Relaxed crystal structures

Ir3BSb (I4/mmm), relaxed in r2SCAN+rVV10:
{"group": "I4/mmm", "cell": {"a": 3.931, "c": 19.486}, "sites": [["Ir", "4c", 0, 0.5, 0], ["Ir", "4d", 0, 0.5, 0.25], ["Ir", "4e", 0, 0, 0.0962], ["B", "4e", 0, 0, 0.2071], ["Sb", "4e", 0, 0, 0.3954]]}

Ir3BSb (P21/m), relaxed in r2SCAN+rVV10:
{"group": "P2_1/m", "cell": {"a": 5.64, "b": 7.622, "c": 7, "beta": 101.75}, "sites": [["Ir", "4f", 0.1641, 0.0694, 0.1753], ["Ir", "4f", 0.6735, 0.0689, 0.1757], ["Ir", "2e", 0.0699, 0.25, 0.7893], ["Ir", "2e", 0.5758, 0.25, 0.8047], ["B", "2e", 0.8872, 0.25, 0.0364], ["B", "2e", 0.3771, 0.25, 0.03], ["Sb", "2c", 0, 0, 0.5], ["Sb", "2e", 0.4843, 0.25, 0.4287]]}

Ir2B (Pmmn), no spin, relaxed in r2SCAN+rVV10:
{"group": "Pmmn", "origin": 2, "cell": {"a": 2.777, "b": 2.772, "c": 9.229}, "sites": [["Ir", "2a", 0.25, 0.25, 0.1188], ["Ir", "2b", 0.25, 0.75, 0.395], ["B", "2a", 0.25, 0.25, 0.7796]]}

Ir2B (Pmmn), no spin, relaxed in r2SCAN+rVV10:
{"group": "Pmmn", "origin": 2, "cell": {"a": 5.697, "b": 2.752, "c": 4.702}, "sites": [["Ir", "4f", 0.9977, 0.25, 0.2407], ["B", "2b", 0.25, 0.75, 0.4146]]}

Ir3BSb (P21/m), relaxed in r2SCAN+rVV10:
{"group": "P2_1/m", "cell": {"a": 7.214, "b": 5.659, "c": 8.258, "beta": 115.12}, "sites": [["Ir", "2a", 0, 0, 0], ["Ir", "2c", 0, 0, 0.5], ["Ir", "4f", 0.3961, 0.0044, 0.2408], ["Ir", "4f", 0.7079, 1.0062, 0.1336], ["B", "2e", 0.2427, 0.25, 0.0308], ["B", "2e", 0.4666, 0.75, 0.0746], ["Sb", "2e", 0.1126, 0.75, 0.2951], ["Sb", "2e", 0.3171, 0.25, 0.4918]]}

IrSb (P63/mmc), no spin, relaxed in r2SCAN+rVV10:
{"group": "P6_3/mmc", "cell": {"a": 4.014, "c": 5.545}, "sites": [["Ir", "2a", 0, 0, 0], ["Sb", "2c", "1/3", "2/3", 0.25]]}

Ir3BSb (P-1), relaxed in r2SCAN+rVV10:
{"group": "P-1", "cell": {"a": 7.274, "b": 7.333, "c": 26.949, "alpha": 92.85, "beta": 88.62, "gamma": 119.65}, "sites": [["Ir", "2i", 0.2201, -0.0075, -0.002], ["Ir", "2i", 0.2775, 0.5234, 0.1029], ["Ir", "2i", 0.7253, 0.507, 0.1037], ["Sb", "2i", 0.4275, 0.3638, 0.0386], ["Sb", "2i", 0.943, 0.3823, 0.0454], ["Sb", "2i", 0.9329, 0.8728, 0.0681], ["Sb", "2i", 0.4338, 0.881, 0.0588], ["Sb", "2i", 0.1327, 0.1727, 0.1496], ["Sb", "2i", 0.5141, 0.1493, 0.1487], ["Sb", "2i", 0.5844, 0.7009, 0.1694], ["Sb", "2i", 0.0259, 0.5876, 0.1701], ["Ir", "2i", 0.162, 0.2005, 0.2474], ["Ir", "2i", 0.3103, 0.6385, 0.2463], ["Ir", "2i", 0.4615, 0.0724, 0.245], ["Ir", "2i", 0.6091, 0.5008, 0.2467], ["Ir", "2i", 0.7577, 0.9363, 0.2487], ["Ir", "2i", 0.8961, 0.3449, 0.2473], ["Ir", "2i", 0.0523, 0.8073, 0.2524], ["Ir", "2i", 0.189, 0.2252, 0.352], ["Ir", "2i", 0.327, 0.6483, 0.3519], ["Ir", "2i", 0.4697, 0.0745, 0.3528], ["Ir", "2i", 0.6113, 0.4997, 0.3524], ["Ir", "2i", 0.7586, 0.9412, 0.3538], ["Ir", "2i", 0.894, 0.3551, 0.3522], ["Ir", "2i", 0.0424, 0.7948, 0.3534], ["Ir", "2i", 0.2029, 0.2353, 0.4583], ["Ir", "2i", 0.3474, 0.6546, 0.4555], ["Ir", "2i", 0.4849, 0.0885, 0.4575], ["Ir", "2i", 0.6153, 0.5073, 0.4572], ["Ir", "2i", 0.7551, 0.9437, 0.4579], ["Ir", "2i", 0.8999, 0.3701, 0.4584], ["Ir", "2i", 0.0466, 0.8071, 0.4579], ["B", "2i", 0.3582, 0.444, 0.2953], ["B", "2i", 0.5063, 0.8883, 0.2972], ["B", "2i", 0.6607, 0.3097, 0.2972], ["B", "2i", 0.7975, 0.7461, 0.3004], ["B", "2i", 0.8513, 0.55, 0.4053], ["B", "2i", -0.0067, -0.0074, 0.4066], ["B", "2i", 0.1375, 0.4062, 0.4064], ["B", "2i", 0.2938, 0.852, 0.4078]]}

Ir3BSb (P21/m), relaxed in r2SCAN+rVV10:
{"group": "P2_1/m", "cell": {"a": 8.23, "b": 5.632, "c": 26.454, "beta": 91.74}, "sites": [["Ir", "4f", 0.0892, 0.9968, 0.0463], ["Ir", "4f", 0.4201, 0.9968, 0.0466], ["Ir", "4f", 0.7537, 0.9967, 0.0466], ["Ir", "4f", 0.9295, 0.0008, 0.1304], ["Ir", "4f", 0.2689, 0.0025, 0.1339], ["Ir", "4f", 0.5923, 0.01, 0.1313], ["Ir", "4f", 0.0981, 0.004, 0.2236], ["Ir", "4f", 0.4455, 0.0043, 0.2313], ["Ir", "4f", 0.7677, 0.0074, 0.2186], ["Ir", "4f", 0.2386, 0.0045, 0.3727], ["Ir", "4f", 0.7353, 0.0075, 0.3709], ["Ir", "2c", 0, 0, 0.5], ["Ir", "2d", 0.5, 0, 0.5], ["B", "2e", 0.2523, 0.25, 0.0154], ["B", "2e", 0.5838, 0.25, 0.0155], ["B", "2e", 0.9177, 0.25, 0.0155], ["B", "2e", 0.1005, 0.75, 0.1619], ["B", "2e", 0.4406, 0.75, 0.1671], ["B", "2e", 0.7595, 0.75, 0.1598], ["B", "2e", 0.2762, 0.25, 0.1967], ["B", "2e", 0.9298, 0.25, 0.1892], ["Sb", "2e", 0.2515, 0.75, 0.2903], ["Sb", "2e", 0.6784, 0.75, 0.2909], ["Sb", "2e", 0.4775, 0.25, 0.3243], ["Sb", "2e", 0.9925, 0.25, 0.3151], ["Sb", "2e", 0.4938, 0.75, 0.4131], ["Sb", "2e", 0.9885, 0.75, 0.4111], ["Sb", "2e", 0.2454, 0.25, 0.4594], ["Sb", "2e", 0.7467, 0.25, 0.4585]]}

Ir3BSb (P21/m), relaxed in r2SCAN+rVV10:
{"group": "P2_1/m", "cell": {"a": 8.428, "b": 5.698, "c": 19.306, "beta": 98.02}, "sites": [["Ir", "4f", 0.9335, 0.0015, 0.0582], ["Ir", "4f", 0.2713, -0.0002, 0.0577], ["Ir", "4f", 0.6022, 0.0018, 0.06], ["Ir", "4f", 0.1426, 0.0007, 0.1826], ["Ir", "4f", 0.4752, -0.0019, 0.1871], ["Ir", "4f", 0.8106, 0.0016, 0.1871], ["Ir", "4f", 0.37, -0.0199, 0.3973], ["Ir", "4f", 0.7145, -0.0018, 0.3946], ["Ir", "4f", 0.0609, 0.0142, 0.3956], ["B", "2e", 0.1144, 0.75, 0.0959], ["B", "2e", 0.4498, 0.75, 0.1006], ["B", "2e", 0.7813, 0.75, 0.1002], ["B", "2e", 0.2993, 0.25, 0.138], ["B", "2e", 0.6266, 0.25, 0.145], ["B", "2e", 0.9612, 0.25, 0.1425], ["Sb", "2e", 0.3191, 0.25, 0.2846], ["Sb", "2e", 0.0287, 0.75, 0.2808], ["Sb", "2e", 0.5302, 0.75, 0.3055], ["Sb", "2e", 0.8435, 0.25, 0.308], ["Sb", "2e", 0.9085, 0.75, 0.4793], ["Sb", "2e", 0.5756, 0.25, 0.478]]}

Ir3BSb (P21/m), relaxed in r2SCAN+rVV10:
{"group": "P2_1/m", "cell": {"a": 7.167, "b": 5.645, "c": 30.656, "beta": 91.74}, "sites": [["Ir", "4f", 0.9961, -0.0001, 0.2514], ["Ir", "4f", 0.7116, 0.0003, 0.1884], ["Ir", "4f", 0.412, -0.0034, 0.1336], ["Ir", "4f", 0.1166, -0.0028, 0.0747], ["Ir", "4f", 0.8201, -0.0025, 0.0156], ["Ir", "4f", 0.3678, 0.0202, 0.2199], ["Ir", "4f", 0.0759, 0.0009, 0.1625], ["Ir", "4f", 0.7748, 0.002, 0.1007], ["Ir", "4f", 0.4762, 0.0027, 0.043], ["Ir", "4f", 0.4751, 0.0125, 0.3134], ["Ir", "4f", 0.9793, -0.0024, 0.3808], ["Ir", "4f", 0.4855, -0.0003, 0.438], ["B", "2e", 0.9315, 0.25, 0.201], ["B", "2e", 0.629, 0.25, 0.1394], ["B", "2e", 0.3359, 0.25, 0.0837], ["B", "2e", 0.0402, 0.25, 0.0253], ["B", "2e", 0.1635, 0.75, 0.2145], ["B", "2e", 0.8602, 0.75, 0.1496], ["B", "2e", 0.5534, 0.75, 0.0922], ["B", "2e", 0.2558, 0.75, 0.0342], ["Sb", "2e", 0.6557, 0.75, 0.2582], ["Sb", "2e", 0.8185, 0.25, 0.3138], ["Sb", "2e", 0.1593, 0.75, 0.3169], ["Sb", "2e", 0.6512, 0.75, 0.3749], ["Sb", "2e", 0.2998, 0.25, 0.376], ["Sb", "2e", 0.8099, 0.25, 0.443], ["Sb", "2e", 0.1633, 0.75, 0.4449], ["Sb", "2e", 0.6784, 0.75, 0.4991]]}

Ir3BSb (P-1), relaxed in r2SCAN+rVV10:
{"group": "P-1", "cell": {"a": 7.35, "b": 5.53, "c": 23.077, "alpha": 85.82, "beta": 85.72, "gamma": 90.1}, "sites": [["Ir", "2i", 0.8854, 0.1121, 0.0412], ["Ir", "2i", 0.8847, 0.6125, 0.0411], ["Ir", "2i", 0.1628, 0.089, 0.1195], ["Ir", "2i", 0.1618, 0.5882, 0.1188], ["Ir", "2i", 0.4418, 0.0621, 0.2004], ["Ir", "2i", 0.44, 0.5648, 0.1991], ["Ir", "2i", 0.7355, 0.0386, 0.2765], ["Ir", "2i", 0.7161, 0.5466, 0.2782], ["Ir", "2i", 0.3967, 0.3631, 0.0387], ["Ir", "2i", 0.3959, 0.8633, 0.0387], ["Ir", "2i", 0.6707, 0.338, 0.1171], ["Ir", "2i", 0.6696, 0.8394, 0.1174], ["Ir", "2i", 0.9499, 0.3184, 0.1961], ["Ir", "2i", 0.9521, 0.8132, 0.1956], ["Ir", "2i", 0.1365, 0.0366, 0.2732], ["Ir", "2i", 0.1501, 0.5532, 0.2714], ["Ir", "2i", 0.8991, 0.5203, 0.4357], ["Ir", "2i", 0.3957, 0.0115, 0.4223], ["B", "2i", 0.7326, 0.0683, 0.183], ["B", "2i", 0.7301, 0.5701, 0.1839], ["B", "2i", 0.3792, 0.3329, 0.1335], ["B", "2i", 0.3772, 0.8342, 0.133], ["B", "2i", 0.178, 0.117, 0.0262], ["B", "2i", 0.1783, 0.6171, 0.0258], ["Sb", "2i", 0.426, 0.2655, 0.3138], ["Sb", "2i", 0.9228, 0.2818, 0.343], ["Sb", "2i", 0.1652, 0.7577, 0.3711], ["Sb", "2i", 0.6635, 0.7753, 0.3743], ["Sb", "2i", 0.6007, 0.2894, 0.482], ["Sb", "2i", 0.1184, 0.1956, 0.4795]]}

Ir3BSb (P1), relaxed in r2SCAN+rVV10:
{"group": "P1", "cell": {"a": 7.456, "b": 5.528, "c": 30.046, "alpha": 87.11, "beta": 88.78, "gamma": 90.01}, "sites": [["Ir", "1a", 0.892, 0.116, 0.031], ["Ir", "1a", 0.8921, 0.6156, 0.0309], ["Ir", "1a", 0.1849, 0.0995, 0.091], ["Ir", "1a", 0.1851, 0.5993, 0.091], ["Ir", "1a", 0.471, 0.0844, 0.1499], ["Ir", "1a", 0.4721, 0.5823, 0.1498], ["Ir", "1a", 0.7648, 0.0658, 0.2094], ["Ir", "1a", 0.7646, 0.5675, 0.2098], ["Ir", "1a", 0.0511, 0.0467, 0.269], ["Ir", "1a", 0.0462, 0.5593, 0.2706], ["Ir", "1a", 0.3967, 0.3668, 0.0279], ["Ir", "1a", 0.3969, 0.8665, 0.0279], ["Ir", "1a", 0.6913, 0.3499, 0.0885], ["Ir", "1a", 0.6905, 0.8503, 0.0885], ["Ir", "1a", 0.9799, 0.3353, 0.1478], ["Ir", "1a", 0.9783, 0.8322, 0.1479], ["Ir", "1a", 0.2692, 0.3162, 0.2081], ["Ir", "1a", 0.2722, 0.8177, 0.2076], ["Ir", "1a", 0.4861, 0.0389, 0.2643], ["Ir", "1a", 0.4834, 0.5607, 0.263], ["Ir", "1a", 0.1062, 0.8828, 0.9686], ["Ir", "1a", 0.1067, 0.3829, 0.9685], ["Ir", "1a", 0.8136, 0.8994, 0.9085], ["Ir", "1a", 0.8138, 0.3994, 0.9085], ["Ir", "1a", 0.5258, 0.9147, 0.8495], ["Ir", "1a", 0.5263, 0.4157, 0.85], ["Ir", "1a", 0.233, 0.9335, 0.7889], ["Ir", "1a", 0.2353, 0.4311, 0.7897], ["Ir", "1a", 0.9352, 0.9486, 0.7313], ["Ir", "1a", 0.9494, 0.4407, 0.7292], ["Ir", "1a", 0.6017, 0.6322, 0.9716], ["Ir", "1a", 0.6018, 0.1318, 0.9716], ["Ir", "1a", 0.3076, 0.649, 0.911], ["Ir", "1a", 0.3078, 0.1483, 0.9111], ["Ir", "1a", 0.0202, 0.6648, 0.8521], ["Ir", "1a", 0.0215, 0.165, 0.8519], ["Ir", "1a", 0.7307, 0.6764, 0.7919], ["Ir", "1a", 0.7274, 0.1841, 0.7922], ["Ir", "1a", 0.524, 0.9523, 0.735], ["Ir", "1a", 0.5135, 0.4349, 0.7357], ["Ir", "1a", 0.2952, 0.0145, 0.3891], ["Ir", "1a", 0.2331, 0.5181, 0.39], ["Ir", "1a", 0.7254, 0.017, 0.3871], ["Ir", "1a", 0.7844, 0.509, 0.3831], ["Ir", "1a", 0.4982, 0.4895, 0.5059], ["Ir", "1a", -0.006, 0.9759, 0.5044], ["Ir", "1a", 0.7404, 0.4527, 0.6131], ["Ir", "1a", 0.2462, 0.9613, 0.6195], ["B", "1a", 0.1102, 0.3633, 0.0398], ["B", "1a", 0.1103, 0.8635, 0.0398], ["B", "1a", 0.472, 0.1028, 0.0788], ["B", "1a", 0.4724, 0.6025, 0.0788], ["B", "1a", 0.6917, 0.3306, 0.1597], ["B", "1a", 0.6893, 0.8303, 0.1597], ["B", "1a", 0.052, 0.0686, 0.1974], ["B", "1a", 0.0515, 0.5716, 0.1996], ["B", "1a", 0.8882, 0.6355, 0.9597], ["B", "1a", 0.8881, 0.1352, 0.9597], ["B", "1a", 0.5267, 0.8959, 0.9206], ["B", "1a", 0.5259, 0.3962, 0.9208], ["B", "1a", 0.3075, 0.6699, 0.8395], ["B", "1a", 0.3097, 0.1675, 0.8397], ["B", "1a", 0.9462, 0.9291, 0.8025], ["B", "1a", 0.9508, 0.4266, 0.8009], ["Sb", "1a", 0.7649, 0.288, 0.2992], ["Sb", "1a", 0.2721, 0.288, 0.3148], ["Sb", "1a", 0.514, 0.7449, 0.3415], ["Sb", "1a", 0.012, 0.8226, 0.3465], ["Sb", "1a", 0.0034, 0.2185, 0.4286], ["Sb", "1a", 0.5077, 0.2984, 0.4295], ["Sb", "1a", 0.7551, 0.7323, 0.4613], ["Sb", "1a", 0.2543, 0.7528, 0.465], ["Sb", "1a", 0.2204, 0.2573, 0.5465], ["Sb", "1a", 0.7218, 0.1765, 0.545], ["Sb", "1a", 0.0237, 0.6785, 0.5758], ["Sb", "1a", 0.5112, 0.7619, 0.5755], ["Sb", "1a", 0.2322, 0.7168, 0.7022], ["Sb", "1a", 0.7282, 0.7076, 0.6822], ["Sb", "1a", 0.4829, 0.2198, 0.6592], ["Sb", "1a", 0.9886, 0.1992, 0.6561]]}

Ir3BSb (P-1), relaxed in r2SCAN+rVV10:
{"group": "P-1", "cell": {"a": 7.43, "b": 5.54, "c": 30.392, "alpha": 86.79, "beta": 95.87, "gamma": 90.17}, "sites": [["Ir", "2i", 0.9082, 0.1153, 0.0309], ["Ir", "2i", 0.9081, 0.615, 0.031], ["Ir", "2i", 0.2313, 0.0966, 0.0908], ["Ir", "2i", 0.2315, 0.5964, 0.0908], ["Ir", "2i", 0.5488, 0.0785, 0.1496], ["Ir", "2i", 0.5481, 0.5777, 0.1492], ["Ir", "2i", 0.873, 0.0578, 0.2098], ["Ir", "2i", 0.8701, 0.5597, 0.2091], ["Ir", "2i", 0.1959, 0.0405, 0.2678], ["Ir", "2i", 0.1886, 0.5501, 0.2693], ["Ir", "2i", 0.4121, 0.3659, 0.0281], ["Ir", "2i", 0.4124, 0.8661, 0.0282], ["Ir", "2i", 0.7371, 0.347, 0.0885], ["Ir", "2i", 0.737, 0.8477, 0.0885], ["Ir", "2i", 0.0546, 0.3284, 0.1472], ["Ir", "2i", 0.0536, 0.8282, 0.1475], ["Ir", "2i", 0.3746, 0.3156, 0.2073], ["Ir", "2i", 0.3776, 0.8067, 0.2069], ["Ir", "2i", 0.6116, 0.0384, 0.2627], ["Ir", "2i", 0.6215, 0.557, 0.2642], ["Ir", "2i", 0.4551, 0.5282, 0.384], ["Ir", "2i", 0.9475, 0.0352, 0.379], ["Ir", "2i", 0.2831, -0.0003, 0.4998], ["Ir", "2i", 0.2073, 0.5002, 0.4998], ["B", "2i", 0.131, 0.3622, 0.0399], ["B", "2i", 0.1311, 0.8625, 0.04], ["B", "2i", 0.5129, 0.1004, 0.0789], ["B", "2i", 0.5138, 0.5999, 0.0786], ["B", "2i", 0.7728, 0.3233, 0.1596], ["B", "2i", 0.7708, 0.8256, 0.1596], ["B", "2i", 0.1548, 0.0628, 0.1966], ["B", "2i", 0.1496, 0.5645, 0.1981], ["Sb", "2i", 0.9177, 0.277, 0.2965], ["Sb", "2i", 0.4327, 0.2748, 0.3157], ["Sb", "2i", 0.6861, 0.7826, 0.3392], ["Sb", "2i", 0.1824, 0.7835, 0.3426], ["Sb", "2i", 0.2138, 0.2722, 0.4242], ["Sb", "2i", 0.7257, 0.2731, 0.4244], ["Sb", "2i", 0.4838, 0.715, 0.46], ["Sb", "2i", 0.9815, 0.8114, 0.4572]]}

Ir10B3Sb3 (P-1), no spin, relaxed in r2SCAN+rVV10:
{"group": "P-1", "cell": {"a": 7.552, "b": 5.551, "c": 23.053, "alpha": 86.37, "beta": 85.64, "gamma": 89.74}, "sites": [["Ir", "2i", 0.8875, 0.1145, 0.0412], ["Ir", "2i", 0.8882, 0.6144, 0.0413], ["Ir", "2i", 0.1622, 0.0972, 0.117], ["Ir", "2i", 0.1635, 0.5948, 0.1169], ["Ir", "2i", 0.4426, 0.0755, 0.1937], ["Ir", "2i", 0.4414, 0.578, 0.1944], ["Ir", "2i", 0.709, 0.0567, 0.2695], ["Ir", "2i", 0.7115, 0.563, 0.2734], ["Ir", "2i", 0.3913, 0.3657, 0.0364], ["Ir", "2i", 0.3907, 0.866, 0.0366], ["Ir", "2i", 0.6674, 0.3489, 0.1131], ["Ir", "2i", 0.6658, 0.845, 0.1133], ["Ir", "2i", 0.9437, 0.3273, 0.1908], ["Ir", "2i", 0.9467, 0.8236, 0.1907], ["Ir", "2i", 0.1499, 0.042, 0.2607], ["Ir", "2i", 0.1449, 0.5611, 0.2641], ["Ir", "2i", 0.9204, 0.0145, 0.4316], ["Ir", "2i", 0.8729, 0.5213, 0.4223], ["Ir", "2i", 0.3748, 0.0301, 0.418], ["Ir", "2i", 0.4199, 0.5239, 0.4191], ["B", "2i", 0.733, 0.0782, 0.1763], ["B", "2i", 0.7271, 0.5817, 0.1808], ["B", "2i", 0.3792, 0.3429, 0.1292], ["B", "2i", 0.3765, 0.8434, 0.1291], ["B", "2i", 0.1756, 0.119, 0.0247], ["B", "2i", 0.1764, 0.6189, 0.0245], ["Sb", "2i", 0.4198, 0.2991, 0.3088], ["Sb", "2i", 0.9263, 0.2727, 0.3292], ["Sb", "2i", 0.1594, 0.7647, 0.3637], ["Sb", "2i", 0.6605, 0.8249, 0.3693], ["Sb", "2i", 0.6294, 0.2301, 0.4794], ["Sb", "2i", 0.1403, 0.3047, 0.4741]]}

Ir3BSb (C2), relaxed in r2SCAN+rVV10:
{"group": "C2", "cell": {"a": 9.593, "b": 5.591, "c": 6.502, "beta": 122.51}, "sites": [["Ir", "4c", 0.0947, 0, 0.2542], ["Ir", "4c", 0.1302, 0.6867, 0.7483], ["Ir", "4c", 0.161, 0.1837, 0.7233], ["B", "4c", 0.1741, 0.9521, 0.0058], ["Sb", "4c", 0.1202, 0.4567, 0.32]]}
